Relaxed surfaces of NaZnGe (P21/c)

Miller indices refer to the conventional cell with roughly a = 6.0 Å, b = 5.5 Å, c = 8.2 Å, beta = 113.2°. A slab's termination, or an adsorbate's site, needn't be the most stable one. Unless it was free, the lattice is the bulk crystal's, which may come from another functional.

A (100) slab (8 Ge, 8 Na and 8 Zn atoms), relaxed in r2SCAN:
24
Lattice="5.6028 0 0 0 8.0821 0 0 0 23.728" pbc="T T F"
Na 0.542 3.329 7.233
Na 2.259 7.37 7.233
Ge 3.273 2.224 7.804
Ge 5.131 6.265 7.804
Zn 4.721 0.474 8.686
Zn 3.683 4.515 8.686
Zn 1.972 1.348 9.691
Zn 0.83 5.389 9.691
Ge 2.295 3.687 10.667
Ge 0.507 7.728 10.667
Na 5.005 2.586 10.866
Na 3.399 6.627 10.866
Na 2.203 1.455 12.862
Na 0.598 5.496 12.862
Ge 5.096 0.354 13.061
Ge 3.308 4.395 13.061
Zn 4.773 2.693 14.037
Zn 3.631 6.734 14.037
Zn 1.919 3.567 15.042
Zn 0.882 7.608 15.042
Ge 0.471 1.817 15.924
Ge 2.33 5.858 15.924
Na 3.343 0.712 16.495
Na 5.061 4.753 16.495

A (100) slab with Na2 beyond the crystal's formula (16 Ge, 18 Na and 16 Zn atoms), relaxed in r2SCAN:
50
Lattice="5.6028 0 0 0 16.1643 0 0 0 27.5783" pbc="T T F"
Na 4.808 2.688 7.714
Na 0.578 13.721 9.24
Na 0.623 5.727 9.33
Na 2.2 9.618 9.28
Na 2.162 1.555 9.531
Ge 3.319 4.446 9.587
Ge 5.045 0.473 9.664
Ge 5.06 8.485 9.78
Ge 3.325 12.572 9.779
Zn 3.596 14.912 10.539
Zn 3.594 6.717 10.644
Zn 4.759 10.803 10.627
Zn 4.739 2.784 10.713
Zn 0.748 15.883 11.628
Zn 2.11 3.796 11.688
Zn 0.779 7.738 11.728
Zn 1.979 11.757 11.65
Ge 2.198 14.123 12.548
Ge 0.586 2.052 12.645
Ge 0.541 10.077 12.654
Na 4.95 12.99 12.731
Na 3.433 0.868 12.778
Na 5.009 4.951 12.825
Ge 2.255 6.085 12.761
Na 3.425 8.939 12.768
Na 2.17 3.818 14.8
Na 0.653 7.86 14.848
Na 2.178 11.911 14.81
Ge 3.348 14.765 14.817
Na 0.593 15.9 14.754
Ge 5.016 2.634 14.933
Ge 5.062 10.773 14.925
Ge 3.405 6.727 15.03
Zn 3.493 0.89 15.89
Zn 3.623 9.093 15.928
Zn 4.824 13.112 15.85
Zn 4.854 4.967 15.951
Zn 0.864 1.902 16.865
Zn 2.008 14.133 16.934
Zn 2.007 5.938 17.04
Zn 0.844 10.048 16.952
Ge 2.278 8.278 17.799
Ge 0.543 12.365 17.799
Ge 0.558 4.213 17.915
Ge 2.284 0.24 17.992
Na 3.441 3.131 18.047
Na 4.98 15.123 18.249
Na 5.025 7.129 18.339
Na 3.403 11.232 18.298
Na 0.795 1.999 19.864

A (100) slab with Na2 beyond the crystal's formula (8 Ge, 10 Na and 8 Zn atoms), relaxed in r2SCAN:
26
Lattice="5.6028 0 0 0 8.0821 0 0 0 27.5783" pbc="T T F"
Na 4.814 2.486 7.721
Na 0.579 5.654 9.289
Ge 3.303 4.342 9.479
Na 2.111 1.444 9.565
Ge 4.972 0.351 9.778
Zn 3.505 6.616 10.547
Zn 4.688 2.719 10.704
Zn 2.118 3.775 11.633
Zn 0.732 7.755 11.728
Ge 0.576 2.057 12.633
Ge 2.207 6.068 12.686
Na 3.436 0.821 12.779
Na 4.977 4.935 12.778
Na 2.167 3.865 14.799
Na 0.625 7.834 14.8
Ge 5.027 2.629 14.946
Ge 3.396 6.7 14.893
Zn 3.485 0.911 15.945
Zn 4.871 5.014 15.85
Zn 0.915 1.967 16.874
Zn 2.098 6.152 17.031
Ge 0.631 4.335 17.8
Na 3.492 3.242 18.013
Ge 2.3 0.344 18.1
Na 5.024 7.114 18.289
Na 0.789 2.2 19.857

A (100) slab with Na6 beyond the crystal's formula (16 Ge, 22 Na and 16 Zn atoms), relaxed in r2SCAN:
54
Lattice="5.6028 0 0 0 16.1643 0 0 0 27.5783" pbc="T T F"
Na 4.796 2.585 7.565
Na 3.655 6.544 7.63
Na 3.569 14.629 7.647
Na 2.201 9.671 9.285
Ge 5.054 0.311 9.445
Na 2.169 1.489 9.502
Na 0.71 5.525 9.545
Ge 5.081 8.358 9.524
Na 0.678 13.562 9.519
Ge 3.43 4.348 9.611
Ge 3.433 12.466 9.728
Zn 4.877 10.661 10.542
Zn 4.839 2.581 10.621
Zn 3.671 6.7 10.678
Zn 3.693 14.818 10.672
Zn 0.618 15.895 11.648
Zn 2.135 3.748 11.702
Zn 0.688 7.801 11.665
Zn 2.074 11.808 11.704
Ge 2.204 14.195 12.605
Ge 0.579 2.05 12.657
Ge 2.238 6.105 12.66
Ge 0.595 10.12 12.673
Na 3.407 0.88 12.82
Na 5 4.888 12.798
Na 3.434 8.956 12.767
Na 4.95 12.946 12.776
Na 2.195 3.806 14.758
Na 0.653 7.904 14.802
Na 2.169 11.894 14.812
Na 0.603 15.962 14.78
Ge 5.024 2.637 14.921
Ge 5.007 10.731 14.906
Ge 3.364 14.745 14.919
Ge 3.399 6.656 14.973
Zn 3.468 0.939 15.876
Zn 4.984 4.955 15.93
Zn 3.528 9.042 15.874
Zn 4.915 13.049 15.913
Zn 1.91 6.033 16.906
Zn 1.932 14.15 16.9
Zn 0.763 2.105 16.957
Zn 0.726 10.189 17.036
Ge 2.169 8.384 17.85
Ge 2.173 0.338 17.967
Na 4.893 15.325 18.034
Na 3.433 3.197 18.076
Ge 0.549 4.376 18.133
Na 4.925 7.289 18.06
Ge 0.522 12.492 18.055
Na 3.401 11.179 18.294
Na 2.034 6.221 19.931
Na 1.947 14.307 19.948
Na 0.807 2.101 20.014

A (100) slab with Na4 beyond the crystal's formula (8 Ge, 12 Na and 8 Zn atoms), relaxed in r2SCAN:
28
Lattice="5.6028 0 0 0 8.0821 0 0 0 27.5783" pbc="T T F"
Na 4.793 2.521 7.555
Na 3.611 6.562 7.555
Ge 5.007 0.286 9.509
Na 2.13 1.468 9.493
Ge 3.397 4.327 9.509
Na 0.671 5.509 9.493
Zn 4.781 2.598 10.623
Zn 3.624 6.64 10.623
Zn 2.156 3.752 11.669
Zn 0.646 7.793 11.669
Ge 0.571 2.063 12.633
Ge 2.231 6.104 12.633
Na 3.415 0.853 12.806
Na 4.989 4.894 12.806
Na 2.188 3.833 14.772
Na 0.613 7.874 14.772
Ge 5.032 2.623 14.946
Ge 3.372 6.664 14.946
Zn 3.447 0.934 15.91
Zn 4.957 4.975 15.91
Zn 0.822 2.088 16.956
Zn 1.979 6.129 16.956
Ge 2.206 0.359 18.07
Na 3.472 3.218 18.086
Ge 0.596 4.4 18.07
Na 4.932 7.259 18.086
Na 0.81 2.165 20.023
Na 1.991 6.206 20.023

A (100) slab with Na2Zn4 beyond the crystal's formula (14 Ge, 16 Na and 18 Zn atoms), relaxed in r2SCAN:
48
Lattice="8.0821 0 0 0 11.2056 0 0 0 23.728" pbc="T T F"
Na 7.352 8.945 7.245
Na 7.508 3.336 7.277
Na 3.397 5.014 7.287
Na 3.46 10.65 7.38
Ge 6.379 0.531 7.686
Ge 6.345 6.022 7.7
Ge 2.344 2.299 8.03
Zn 2.385 7.787 8.129
Zn 4.718 7.56 8.539
Zn 0.546 0.772 8.718
Zn 4.708 1.978 8.665
Zn 0.449 6.535 8.711
Zn 5.469 4.767 9.629
Zn 1.314 9.397 9.558
Zn 5.525 10.463 9.629
Zn 1.387 3.71 9.753
Ge 3.706 9.016 10.359
Ge 3.742 3.318 10.621
Ge 7.755 5.129 10.689
Ge 7.74 10.702 10.772
Na 2.672 0.63 10.925
Na 2.661 6.24 10.893
Na 6.605 7.831 10.869
Na 6.655 2.236 10.964
Na 5.421 4.965 12.835
Na 1.427 8.97 12.764
Na 5.41 10.575 12.803
Na 1.477 3.375 12.859
Ge 0.342 0.503 12.956
Ge 0.327 6.076 13.039
Ge 4.34 7.887 13.107
Ge 4.376 2.189 13.369
Zn 6.695 7.496 13.975
Zn 2.557 0.743 14.099
Zn 2.614 6.438 14.099
Zn 6.768 1.809 14.17
Zn 7.633 4.67 15.017
Zn 7.536 10.433 15.01
Zn 3.374 9.228 15.063
Zn 3.364 3.646 15.189
Zn 5.697 3.418 15.599
Ge 5.739 8.907 15.698
Ge 1.737 5.183 16.028
Ge 1.704 10.675 16.042
Na 4.623 0.556 16.348
Na 4.685 6.191 16.441
Na 0.73 2.261 16.483
Na 0.574 7.869 16.451

A (100) slab with Ge2Na10 beyond the crystal's formula (16 Ge, 24 Na and 14 Zn atoms), relaxed in r2SCAN:
54
Lattice="5.6028 0 0 0 16.1643 0 0 0 27.5783" pbc="T T F"
Na 3.631 6.601 7.609
Na 4.805 10.357 7.585
Na 5.053 2.694 7.678
Na 0.332 13.482 9.2
Ge 3.146 12.117 9.302
Na 2.302 1.711 9.443
Na 2.091 9.385 9.534
Ge 3.42 4.416 9.586
Na 0.694 5.587 9.595
Ge 5.3 0.484 9.657
Ge 4.995 8.334 9.708
Na 3.099 14.862 10.013
Zn 4.882 2.744 10.649
Zn 4.67 10.711 10.618
Zn 3.554 6.666 10.705
Zn 2.095 11.89 11.546
Zn 2.196 3.788 11.729
Zn 0.806 15.872 11.668
Zn 0.679 7.795 11.806
Ge 0.627 2.063 12.64
Ge 0.557 10.183 12.618
Na 3.488 0.805 12.7
Na 4.872 12.989 12.679
Na 5.009 4.911 12.837
Ge 2.218 6.099 12.763
Na 3.417 8.992 12.831
Ge 2.065 14.111 12.762
Na 2.186 11.858 14.747
Na 0.594 15.939 14.742
Ge 3.538 6.74 14.816
Ge 3.385 14.751 14.816
Ge 4.976 2.623 14.939
Na 2.115 3.881 14.878
Na 0.731 7.861 14.899
Ge 5.046 10.668 14.96
Zn 3.407 0.898 15.849
Zn 4.923 13.055 15.772
Zn 4.797 4.978 15.91
Zn 3.508 8.96 16.032
Zn 0.721 1.942 16.929
Zn 2.048 14.184 16.874
Zn 0.933 10.139 16.96
Na 2.504 5.989 17.565
Ge 0.302 4.202 17.921
Ge 0.608 12.517 17.87
Ge 2.183 0.27 17.992
Na 3.512 11.466 18.044
Na 4.908 15.263 17.983
Na 3.301 2.975 18.135
Ge 2.457 8.734 18.276
Na 5.271 7.369 18.378
Na 0.55 1.993 19.901
Na 0.798 10.493 19.993
Na 1.972 14.25 19.97

A (100) slab with Ge8Na4 beyond the crystal's formula (12 Ge, 8 Na and 4 Zn atoms), relaxed in r2SCAN:
24
Lattice="5.6028 0 0 0 8.0821 0 0 0 24.5763" pbc="T T F"
Ge 2.039 1.58 7.474
Ge 0.763 5.621 7.474
Na 4.82 2.734 8.065
Na 3.584 6.775 8.065
Ge 2.018 3.918 8.631
Ge 0.783 7.959 8.631
Na 2.246 1.513 10.637
Na 0.555 5.554 10.637
Ge 5.083 0.318 10.792
Ge 3.322 4.359 10.792
Zn 4.856 2.659 11.689
Zn 3.548 6.7 11.689
Zn 2.055 3.725 12.887
Zn 0.747 7.766 12.887
Ge 0.52 2.025 13.784
Ge 2.281 6.066 13.784
Na 3.356 0.83 13.94
Na 5.048 4.871 13.94
Ge 4.819 2.466 15.945
Ge 3.585 6.507 15.945
Na 2.018 3.65 16.511
Na 0.783 7.691 16.511
Ge 3.564 0.763 17.103
Ge 4.84 4.804 17.103
